Relaxed structures from a DFT study of Ga on Zn's site next to a vacancy of Zn in ZnO (P63mc)

They can include metastable forms, forms that only their symmetry keeps from distorting, and reference structures, such as a clean host or a free molecule. Many lattices were held, and may come from another functional. Learned potentials proposed many of the starting structures, and made any amorphous part.

A supercell with the defect (1 Ga, 70 O and 68 Zn atoms, net moment 1 μB), relaxed in HSE06:
139
Lattice="0 11.2078 -5.2115 8.0885 -8.4059 -5.2115 -8.0885 -8.4059 -5.2115" pbc="T T T"
O 0.002 -9.352 -13.656
O 0.003 -3.745 -13.643
Zn 0.013 -7.469 -13.082
Zn -1.63 -4.677 -13.013
Zn 1.623 -4.676 -13.03
Zn -3.256 -1.855 -13.01
Zn -0.002 -1.865 -13.019
Zn 3.243 -1.855 -13.018
O -1.618 -10.287 -11.057
O 1.622 -10.28 -11.052
O -3.237 -7.481 -11.056
O -0.01 -7.491 -11.058
O -4.747 0.893 -11.078
O 1.618 0.935 -11.054
O 4.821 0.942 -11.05
O 0 -13.084 -11.042
O -1.62 -4.677 -11.038
O 1.624 -4.651 -11.034
O -3.248 -1.884 -11.028
O -0.004 -1.865 -11.046
O 3.241 -1.865 -11.047
O -1.594 0.946 -11.036
Zn 1.604 -6.538 -10.488
Zn -4.886 -0.881 -10.463
Zn -3.26 1.853 -10.454
Zn -0.099 -14.928 -10.38
Zn -1.632 -12.139 -10.413
Zn 1.616 -12.145 -10.417
Zn -0.009 -9.345 -10.427
Zn -1.615 -6.554 -10.432
Zn -3.242 -3.744 -10.425
Zn -0.003 -3.735 -10.426
Zn 3.241 -3.728 -10.418
Zn -1.636 -0.927 -10.444
Zn 1.62 -0.931 -10.43
Zn 4.876 -0.923 -10.438
Zn 0.013 1.879 -10.43
Zn 3.229 1.872 -10.417
Zn 6.493 1.852 -10.428
O -3.238 -9.342 -8.458
O 3.239 -9.341 -8.458
O 1.63 -6.55 -8.499
O 4.847 -6.546 -8.454
O -1.626 -0.933 -8.456
O 1.616 -0.931 -8.451
O 4.857 -0.934 -8.454
O -1.622 -12.147 -8.434
O 1.619 -12.147 -8.443
O -0.002 -9.349 -8.446
O -4.852 -6.55 -8.443
O -1.619 -6.54 -8.447
O -6.462 -3.732 -8.431
O -3.249 -3.73 -8.439
O -0.004 -3.743 -8.448
O 3.241 -3.74 -8.445
O 6.473 -3.749 -8.437
O -4.854 -0.836 -8.4
O -3.314 1.819 -8.397
O -0.013 1.873 -8.444
O 3.229 1.871 -8.437
O 6.472 1.875 -8.435
O -4.844 4.671 -8.436
O -1.624 4.655 -8.447
O 1.615 4.67 -8.441
O 4.85 4.675 -8.432
O -6.392 1.839 -8.192
Zn -4.876 -10.27 -7.763
Zn -1.632 -10.271 -7.807
Zn 1.619 -10.272 -7.819
Zn 4.872 -10.269 -7.806
Zn -3.226 -7.49 -7.823
Zn 0.011 -7.473 -7.842
Zn 3.229 -7.476 -7.817
Zn -4.853 -4.684 -7.818
Zn -1.621 -4.674 -7.826
Zn 1.62 -4.685 -7.844
Zn 4.851 -4.677 -7.813
Zn -6.491 -1.869 -7.818
Zn -3.225 -1.872 -7.827
Zn 0 -1.874 -7.841
Zn 3.24 -1.868 -7.835
Zn 6.47 -1.87 -7.828
Ga -4.869 0.944 -7.835
Zn -1.604 0.92 -7.823
Zn 1.614 0.935 -7.82
Zn 4.857 0.932 -7.827
Zn -3.229 3.746 -7.8
Zn 0.004 3.741 -7.808
Zn 3.232 3.739 -7.81
Zn -1.602 6.544 -7.809
Zn 1.614 6.546 -7.808
O 0.016 -7.466 -5.858
O -6.472 -7.219 -5.928
O 1.619 -4.674 -5.866
O -3.236 -1.875 -5.855
O -0.005 -1.876 -5.867
O 3.239 -1.876 -5.861
O -4.816 0.907 -5.934
O -1.617 0.926 -5.852
O -0.126 9.287 -5.883
O -3.208 -7.473 -5.831
O 3.223 -7.469 -5.843
O 6.441 -7.465 -5.84
O -4.852 -4.678 -5.833
O -1.619 -4.672 -5.847
O 4.852 -4.676 -5.837
O 1.615 0.926 -5.839
O -3.236 3.72 -5.835
O 0 3.724 -5.831
O 3.23 3.722 -5.83
O -1.62 6.51 -5.839
O 1.62 6.518 -5.824
Zn -4.759 -6.52 -5.173
Zn -1.586 -6.535 -5.216
Zn 1.618 -6.525 -5.207
Zn 4.828 -6.537 -5.198
Zn -3.222 -3.734 -5.208
Zn 0.007 -3.738 -5.224
Zn 3.229 -3.736 -5.215
Zn -4.847 -0.96 -5.208
Zn 1.618 -0.959 -5.243
Zn -1.608 -0.947 -5.217
Zn 4.849 -0.945 -5.216
Zn -3.216 1.863 -5.204
Zn -0.002 1.859 -5.218
Zn 3.241 1.854 -5.222
Zn -1.615 4.668 -5.204
Zn 1.616 4.665 -5.207
Zn 0.015 7.521 -5.229
O 0.004 -3.749 -3.258
O -1.619 -0.93 -3.258
O 1.614 -0.948 -3.275
O -3.23 -3.736 -3.235
O 3.226 -3.74 -3.246
O -0.002 1.862 -3.233
Zn 1.615 0.883 -2.701
Zn 0.013 -1.871 -2.557
Zn -1.624 0.916 -2.606
Zn 0.001 3.731 -2.606
